Relaxed structures from a DFT study of one Au atom on free-standing graphene with a single C vacancy, at 2% biaxial tension

They can include metastable forms and reference structures, such as a clean host or a free molecule. Learned potentials proposed many of the starting structures, and made any amorphous part.

A slab (AuC71, net moment 1 μB), relaxed in r2SCAN+rVV10:
72
Lattice="15.0231 0 0 -7.5115 13.0104 0 0 0 14" pbc="T T F"
C 5.02 0.006 6.247
C 7.508 0.002 6.223
C 7.513 1.446 6.228
C 5.017 1.451 6.25
C 6.264 2.172 6.232
C 8.765 2.169 6.236
C 3.764 3.627 6.241
C 6.264 3.616 6.229
C 8.764 3.613 6.234
C 5.012 4.34 6.225
C 7.514 4.335 6.228
C 10.016 4.335 6.236
C -2.513 4.355 6.245
C 2.518 4.365 6.229
C -2.509 5.794 6.223
C -0.003 5.801 6.221
C 2.506 5.798 6.211
C 5.007 5.782 6.217
C 7.512 5.777 6.229
C 10.015 5.78 6.228
C -1.257 6.516 6.217
C 1.249 6.516 6.21
C 3.754 6.506 6.209
C 6.259 6.499 6.225
C 8.762 6.499 6.232
C 11.264 6.507 6.223
C -3.756 7.948 6.226
C 3.743 7.941 6.211
C 6.252 7.937 6.241
C 8.763 7.939 6.25
C -1.257 7.957 6.214
C 1.244 7.955 6.206
C 4.99 8.647 6.229
C -2.507 8.675 6.223
C -0.007 8.677 6.21
C 2.493 8.67 6.21
C 10.016 8.659 6.247
C -2.503 10.119 6.233
C -0.008 10.12 6.214
C 2.486 10.112 6.221
C -1.255 10.844 6.223
C 1.239 10.84 6.217
C -1.249 12.288 6.226
C 1.239 12.285 6.223
C 2.483 13.009 6.245
C 10.012 1.444 6.256
C 2.524 1.469 6.349
C 3.764 2.178 6.273
C 11.271 2.166 6.288
C 11.267 3.618 6.256
C -1.26 3.652 6.282
C 1.27 3.666 6.266
C 0.001 4.365 6.256
C 7.507 8.661 6.274
C -4.996 10.097 6.286
C 4.971 10.077 6.266
C 7.501 10.09 6.349
C -3.75 10.839 6.27
C 3.731 10.827 6.257
C -3.731 12.288 6.286
C 3.719 12.275 6.282
C 2.54 0.011 6.384
C 12.515 1.448 6.368
C -1.259 2.214 6.395
C 1.28 2.237 6.38
C 6.214 10.782 6.38
C 8.772 10.805 6.384
C 4.965 12.993 6.396
C -6.122 12.207 6.538
C 0.026 1.644 6.554
C 6.1 12.165 6.555
Au -7.478 12.99 7.794
